Relaxed structures: Cs2PoAt6

In Cs2PoAt6, one Po atom in 4 was replaced by Al or Te. All runs used one cell of 36 atoms, in which the atoms and the lattice relaxed.

Cs2PoAt6 (Fm-3m), relaxed in r2SCAN (our DFT code):
{"group": "Fm-3m", "cell": {"a": 12.274}, "sites": [["At", "24e", 0, 0, 0.2536], ["Cs", "8c", 0.25, 0.25, 0.25], ["Po", "4a", 0, 0, 0]]}

Cs2PoAt6 (Fm-3m), relaxed in LDA (CP2K):
{"group": "Fm-3m", "cell": {"a": 11.843}, "sites": [["At", "24e", 0, 0, 0.2606], ["Cs", "8c", 0.25, 0.25, 0.25], ["Po", "4a", 0, 0, 0]]}

Al substituting for Po in Cs2PoAt6 (Fm-3m), 1 in 4, spin-polarized, relaxed in r2SCAN (our DFT code):
{"group": "Pm-3m", "cell": {"a": 12.165}, "sites": [["Al", "1a", 0, 0, 0], ["At", "6e", 0, 0, 0.2372], ["At", "6f", 0.2551, 0.5, 0.5], ["At", "12h", 0, 0.244, 0.5], ["Cs", "8g", 0.249, 0.249, 0.249], ["Po", "3c", 0, 0.5, 0.5]]}

Al substituting for Po in Cs2PoAt6 (Fm-3m), 1 in 4, spin-polarized, relaxed in PBEsol (our DFT code):
{"group": "Pm-3m", "cell": {"a": 11.853}, "sites": [["Al", "1a", 0, 0, 0], ["At", "6e", 0, 0, 0.241], ["At", "6f", 0.2597, 0.5, 0.5], ["At", "12h", 0, 0.2393, 0.5], ["Cs", "8g", 0.2491, 0.2491, 0.2491], ["Po", "3c", 0, 0.5, 0.5]]}

Al substituting for Po in Cs2PoAt6 (Fm-3m), 1 in 4, spin-polarized, relaxed in LDA (CP2K):
{"group": "Pm-3m", "cell": {"a": 11.733}, "sites": [["Al", "1a", 0, 0, 0], ["At", "6e", 0, 0, 0.2424], ["At", "6f", 0.262, 0.5, 0.5], ["At", "12h", 0, 0.2368, 0.5], ["Cs", "8g", 0.248, 0.248, 0.248], ["Po", "3c", 0, 0.5, 0.5]]}

Te substituting for Po in Cs2PoAt6 (Fm-3m), 1 in 4, relaxed in r2SCAN (our DFT code):
{"group": "Pm-3m", "cell": {"a": 12.247}, "sites": [["At", "6e", 0, 0, 0.2501], ["At", "6f", 0.2538, 0.5, 0.5], ["At", "12h", 0, 0.2457, 0.5], ["Cs", "8g", 0.2496, 0.2496, 0.2496], ["Po", "3c", 0, 0.5, 0.5], ["Te", "1a", 0, 0, 0]]}

Te substituting for Po in Cs2PoAt6 (Fm-3m), 1 in 4, relaxed in PBEsol (our DFT code):
{"group": "Pm-3m", "cell": {"a": 11.933}, "sites": [["At", "6e", 0, 0, 0.2544], ["At", "6f", 0.2586, 0.5, 0.5], ["At", "12h", 0, 0.2412, 0.5], ["Cs", "8g", 0.2497, 0.2497, 0.2497], ["Po", "3c", 0, 0.5, 0.5], ["Te", "1a", 0, 0, 0]]}

Te substituting for Po in Cs2PoAt6 (Fm-3m), 1 in 4, relaxed in HSE06 (VASP):
{"group": "Pm-3m", "cell": {"a": 12.251}, "sites": [["At", "6e", 0, 0, 0.2474], ["At", "6f", 0.2526, 0.5, 0.5], ["At", "12h", 0, 0.2483, 0.5], ["Cs", "8g", 0.2496, 0.2496, 0.2496], ["Po", "3c", 0, 0.5, 0.5], ["Te", "1a", 0, 0, 0]]}

Te substituting for Po in Cs2PoAt6 (Fm-3m), 1 in 4, relaxed in LDA (CP2K):
{"group": "Pm-3m", "cell": {"a": 11.819}, "sites": [["At", "6e", 0, 0, 0.2569], ["At", "6f", 0.2611, 0.5, 0.5], ["At", "12h", 0, 0.2388, 0.5], ["Cs", "8g", 0.2496, 0.2496, 0.2496], ["Po", "3c", 0, 0.5, 0.5], ["Te", "1a", 0, 0, 0]]}
